Relaxed structures from a DFT study of one Cd atom on free-standing monolayer 1H-WS2 with one S vacancy in the upper face

They can include metastable forms and reference structures, such as a clean host or a free molecule. Learned potentials proposed many of the starting structures, and made any amorphous part.

A slab (CdS53W27), relaxed in r2SCAN+rVV10:
81
Lattice="14.2655 8.2362 0 -14.2655 8.2362 0 0 0 17" pbc="T T F"
S -1.592 2.716 6.523
S 4.759 2.748 6.531
S 1.599 2.771 6.478
S -9.516 5.494 6.541
S -3.174 5.477 6.548
S -0.003 5.497 6.528
S 3.177 5.503 6.532
S 6.342 5.497 6.54
S 9.504 5.49 6.53
S -11.094 8.242 6.495
S -7.931 8.235 6.541
S -4.762 8.226 6.548
S -1.591 8.231 6.538
S 1.588 8.24 6.537
S 4.762 8.245 6.548
S 7.936 8.245 6.549
S 11.119 8.256 6.525
S -6.344 10.976 6.538
S -3.179 10.968 6.531
S -0.001 10.974 6.528
S 3.17 10.984 6.539
S -1.603 13.7 6.476
S 1.585 13.718 6.491
S 0.007 16.466 6.457
S -4.751 2.742 6.555
S -6.343 5.486 6.553
S 6.343 10.985 6.553
W 1.549 0.955 8.004
W -0.047 14.645 8
W -1.508 0.877 8.066
W -3.159 3.643 8.111
W 0.008 3.644 8.071
W -6.338 3.659 8.119
W 3.167 3.663 8.084
W 6.339 3.663 8.1
W -7.936 6.408 8.108
W -4.756 6.398 8.114
W -1.586 6.4 8.102
W 1.586 6.406 8.095
W 4.757 6.41 8.105
W 7.93 6.408 8.103
W -6.348 9.149 8.107
W -3.174 9.147 8.104
W -0.003 9.149 8.098
W 9.531 9.15 8.111
W -9.528 9.156 8.088
W 3.168 9.157 8.106
W 6.347 9.155 8.115
W -4.755 11.895 8.095
W -1.59 11.896 8.082
W 1.573 11.906 8.086
W 4.747 11.903 8.107
W -3.15 14.643 8.072
W 3.136 14.66 8.075
S -1.535 2.697 9.646
S 1.562 2.72 9.635
S 0.003 5.472 9.649
S 11.167 8.22 9.645
S -11.179 8.256 9.62
S -1.572 13.757 9.632
S 1.527 13.783 9.62
S -4.743 2.738 9.679
S 4.745 2.746 9.654
S -9.545 5.51 9.655
S -6.349 5.493 9.677
S -3.16 5.479 9.672
S 3.166 5.486 9.659
S 6.343 5.491 9.666
S -7.95 8.241 9.665
S -4.76 8.235 9.671
S -1.585 8.232 9.664
S 1.581 8.235 9.663
S 4.754 8.24 9.671
S 7.941 8.233 9.673
S -6.341 10.985 9.664
S -3.168 10.987 9.658
S -0.006 10.988 9.652
S 3.153 10.998 9.664
S 6.333 10.987 9.677
S -4.736 13.733 9.65
Cd 0.045 16.437 10.543

A slab (CdS53W27), relaxed in r2SCAN+rVV10:
81
Lattice="14.2655 8.2362 0 -14.2655 8.2362 0 0 0 17" pbc="T T F"
S -0.001 0.022 5.763
S -4.76 2.769 5.924
S -1.599 2.752 5.872
S 1.597 2.752 5.871
S 4.758 2.769 5.924
S -9.51 5.512 5.915
S -6.341 5.514 5.934
S -3.174 5.509 5.929
S -0.001 5.514 5.915
S 3.172 5.509 5.929
S 6.339 5.514 5.934
S 9.508 5.512 5.915
S -11.103 8.277 5.872
S -7.928 8.262 5.929
S -4.756 8.258 5.94
S -1.587 8.258 5.934
S 1.585 8.258 5.934
S 4.754 8.258 5.94
S 7.926 8.262 5.929
S 11.101 8.277 5.871
S -6.34 11.003 5.934
S -3.167 11.003 5.929
S -0.001 10.999 5.924
S 3.165 11.003 5.929
S 6.338 11.003 5.934
S -1.566 13.746 5.872
S 1.564 13.746 5.872
W -1.515 0.896 7.38
W 1.513 0.896 7.38
W -0.001 3.646 7.442
W -11.128 6.446 7.443
W 11.126 6.446 7.442
W -0.001 14.747 7.381
W -6.34 3.682 7.495
W -3.161 3.663 7.477
W 3.159 3.663 7.477
W 6.338 3.682 7.495
W -7.936 6.431 7.489
W -4.754 6.423 7.499
W -1.584 6.417 7.489
W 1.582 6.417 7.489
W 4.752 6.423 7.499
W 7.934 6.431 7.489
W -9.533 9.174 7.477
W -6.346 9.174 7.499
W -3.168 9.177 7.499
W -0.001 9.174 7.495
W 3.166 9.177 7.499
W 6.344 9.174 7.499
W 9.531 9.174 7.477
W -4.748 11.925 7.489
W -1.574 11.937 7.477
W 1.572 11.937 7.477
W 4.746 11.925 7.489
S -1.537 2.677 8.996
S 1.535 2.677 8.996
S -4.741 2.758 9.049
S 4.739 2.758 9.049
S -9.55 5.535 9.033
S -0.001 5.469 9.033
S 9.547 5.535 9.033
S -11.199 8.261 8.996
S 11.197 8.261 8.996
S -0.001 11.021 9.049
S -1.533 13.836 8.996
S 1.531 13.836 8.996
S -6.349 5.514 9.057
S -3.16 5.489 9.052
S 3.158 5.489 9.052
S 6.347 5.514 9.057
S -7.952 8.26 9.052
S -4.756 8.258 9.062
S -1.583 8.251 9.057
S 1.581 8.25 9.057
S 4.754 8.258 9.062
S 7.95 8.26 9.052
S -6.336 11.01 9.057
S -3.157 11.025 9.052
S 3.155 11.025 9.052
S 6.334 11.01 9.057
Cd -0.001 0.03 11.237

A slab (CdS53W27), relaxed in r2SCAN+rVV10:
81
Lattice="14.2655 8.2362 0 -14.2655 8.2362 0 0 0 17" pbc="T T F"
Cd -1.758 15.455 5.401
S -14.256 8.237 8.306
S -1.592 2.728 8.406
S 1.605 2.726 8.412
S -11.099 8.256 8.412
S 11.103 8.256 8.411
S -4.753 13.724 8.446
S -1.559 13.717 8.411
S 1.571 13.723 8.406
S -4.755 2.745 8.462
S -9.503 5.489 8.451
S -6.335 5.49 8.471
S -3.167 5.484 8.465
S 0.006 5.491 8.451
S 3.178 5.485 8.466
S 6.344 5.491 8.47
S -7.923 8.239 8.466
S -4.75 8.234 8.477
S -1.581 8.234 8.471
S 1.591 8.234 8.471
S 4.76 8.235 8.477
S 7.932 8.241 8.466
S -9.501 10.982 8.462
S -6.334 10.978 8.47
S -3.159 10.978 8.466
S 0.004 10.975 8.462
S 3.17 10.98 8.465
S 6.344 10.979 8.471
W -1.511 0.871 9.918
W -12.744 9.11 9.928
W 0.003 14.721 9.918
W -3.155 3.638 10.014
W 0.006 3.623 9.977
W 3.167 3.64 10.016
W -6.335 3.658 10.032
W -11.121 6.423 9.977
W -7.93 6.408 10.025
W -4.748 6.399 10.036
W -1.578 6.393 10.025
W 1.589 6.394 10.025
W 4.758 6.4 10.036
W 7.94 6.409 10.024
W -6.34 9.15 10.036
W -9.526 9.151 10.016
W -3.162 9.153 10.036
W 0.005 9.15 10.032
W 3.172 9.154 10.036
W 6.349 9.15 10.036
W 9.535 9.152 10.02
W -7.921 11.895 10.031
W -4.741 11.901 10.024
W -1.569 11.911 10.02
W 1.577 11.914 10.014
W 4.752 11.902 10.025
W -3.135 14.658 9.973
S -1.53 2.654 11.53
S 1.541 2.659 11.536
S -11.188 8.235 11.536
S 11.201 8.233 11.533
S -1.531 13.813 11.533
S 1.537 13.814 11.53
S -4.735 2.736 11.587
S 0.005 5.446 11.569
S -9.543 5.511 11.569
S -6.343 5.49 11.594
S -3.153 5.465 11.588
S 3.164 5.467 11.589
S 6.354 5.491 11.592
S -7.945 8.236 11.589
S -4.75 8.234 11.599
S -1.577 8.226 11.594
S 1.587 8.227 11.594
S 4.759 8.235 11.599
S 7.954 8.235 11.59
S -9.519 10.972 11.587
S -6.329 10.987 11.592
S -3.153 11 11.59
S 0.006 10.996 11.587
S 3.16 11.002 11.588
S 6.339 10.987 11.594
S -4.712 13.748 11.565

A slab (CdS53W27), relaxed in r2SCAN+rVV10:
81
Lattice="14.2655 8.2362 0 -14.2655 8.2362 0 0 0 17" pbc="T T F"
Cd 1.713 0.992 5.43
S 14.241 8.222 8.276
S -1.621 2.716 8.382
S 1.575 2.723 8.378
S 4.738 2.736 8.43
S -6.362 5.479 8.443
S -3.195 5.474 8.438
S -0.023 5.481 8.423
S 3.151 5.475 8.436
S 6.319 5.48 8.442
S 9.488 5.478 8.423
S -11.12 8.238 8.378
S -7.949 8.227 8.436
S -4.777 8.224 8.449
S -1.608 8.223 8.443
S 1.564 8.223 8.443
S 4.734 8.224 8.449
S 7.907 8.228 8.437
S 11.083 8.244 8.382
S -6.36 10.968 8.442
S -3.186 10.969 8.438
S -0.021 10.964 8.434
S 3.143 10.968 8.438
S 6.318 10.968 8.443
S 9.485 10.971 8.434
S -1.585 13.712 8.382
S 1.542 13.71 8.382
S 4.735 13.712 8.423
W 1.496 0.864 9.884
W 12.73 9.099 9.896
W -0.021 14.711 9.896
W -3.183 3.63 9.988
W -0.023 3.612 9.951
W 3.139 3.628 9.986
W 6.318 3.648 10.003
W -7.957 6.397 9.997
W -4.775 6.389 10.008
W -1.606 6.384 9.998
W 1.562 6.383 9.997
W 4.732 6.388 10.007
W 7.914 6.397 9.997
W 11.105 6.411 9.95
W -9.554 9.14 9.986
W -6.367 9.14 10.007
W -3.189 9.143 10.008
W -0.022 9.14 10.004
W 3.145 9.142 10.008
W 6.324 9.139 10.008
W 9.51 9.14 9.987
W -4.769 11.891 9.997
W -1.594 11.902 9.987
W 1.552 11.901 9.988
W 4.725 11.889 9.998
W 7.904 11.883 10.004
W 3.117 14.646 9.951
S -1.557 2.647 11.506
S 1.515 2.643 11.502
S -0.022 5.435 11.541
S 9.526 5.5 11.541
S -11.219 8.226 11.502
S 11.175 8.225 11.506
S 4.696 13.736 11.541
S -1.555 13.801 11.506
S 1.514 13.8 11.506
S 4.718 2.724 11.556
S -6.371 5.48 11.565
S -3.181 5.456 11.562
S 3.137 5.454 11.56
S 6.327 5.479 11.565
S -7.973 8.226 11.56
S -4.777 8.224 11.57
S -1.604 8.216 11.566
S 1.56 8.215 11.565
S 4.734 8.223 11.57
S 7.929 8.225 11.561
S -6.357 10.976 11.565
S -3.178 10.991 11.561
S -0.022 10.986 11.559
S 3.135 10.989 11.562
S 6.314 10.975 11.566
S 9.503 10.961 11.559

A slab (CdS53W27), relaxed in r2SCAN+rVV10:
81
Lattice="14.2655 8.2362 0 -14.2655 8.2362 0 0 0 17" pbc="T T F"
Cd 0.002 2.021 5.402
S -0.001 16.464 8.306
S -1.604 2.729 8.41
S 1.601 2.729 8.41
S -0.001 5.491 8.445
S -11.104 8.251 8.405
S 11.102 8.251 8.405
S -1.563 13.72 8.411
S 1.561 13.72 8.411
S 4.758 2.746 8.461
S -6.341 5.489 8.471
S -3.176 5.483 8.465
S 3.174 5.483 8.465
S 6.339 5.489 8.471
S -7.929 8.238 8.465
S -4.757 8.233 8.477
S -1.588 8.233 8.47
S 1.586 8.233 8.47
S 4.755 8.233 8.477
S 7.927 8.238 8.465
S -6.34 10.978 8.47
S -3.166 10.978 8.465
S -0.001 10.974 8.461
S 3.164 10.978 8.465
S 6.338 10.978 8.47
S 9.505 10.982 8.461
S -4.757 13.722 8.45
S 4.755 13.722 8.45
W -1.515 0.874 9.917
W 1.513 0.874 9.917
W -0.001 14.719 9.927
W -3.163 3.64 10.019
W -0.001 3.622 9.972
W 3.161 3.64 10.019
W -7.937 6.407 10.024
W -4.755 6.399 10.036
W -1.585 6.392 10.023
W 1.583 6.392 10.023
W 4.753 6.399 10.036
W 7.935 6.407 10.024
W -6.347 9.149 10.035
W -0.001 9.149 10.03
W 6.345 9.149 10.035
W -9.534 9.15 10.013
W -3.169 9.152 10.035
W 3.166 9.152 10.035
W 9.532 9.15 10.013
W -7.927 11.893 10.031
W -4.748 11.9 10.025
W -1.574 11.91 10.015
W 1.572 11.91 10.015
W 4.746 11.9 10.025
W 7.925 11.893 10.031
W -3.14 14.656 9.977
W 3.138 14.656 9.977
S -1.534 2.656 11.532
S 1.532 2.656 11.532
S -11.2 8.235 11.53
S 11.197 8.235 11.53
S -1.537 13.809 11.535
S 1.535 13.809 11.535
S -0.001 5.443 11.565
S -6.35 5.489 11.593
S -3.16 5.467 11.59
S 3.158 5.467 11.59
S 6.348 5.489 11.593
S -7.953 8.235 11.588
S -4.757 8.234 11.598
S -1.583 8.225 11.592
S 1.581 8.225 11.592
S 4.755 8.234 11.598
S 7.951 8.235 11.588
S -9.525 10.969 11.587
S -6.336 10.985 11.593
S -3.157 10.999 11.589
S -0.001 10.994 11.586
S 3.155 10.999 11.589
S 6.334 10.985 11.593
S 9.523 10.969 11.587
S -4.718 13.746 11.568
S 4.716 13.746 11.568
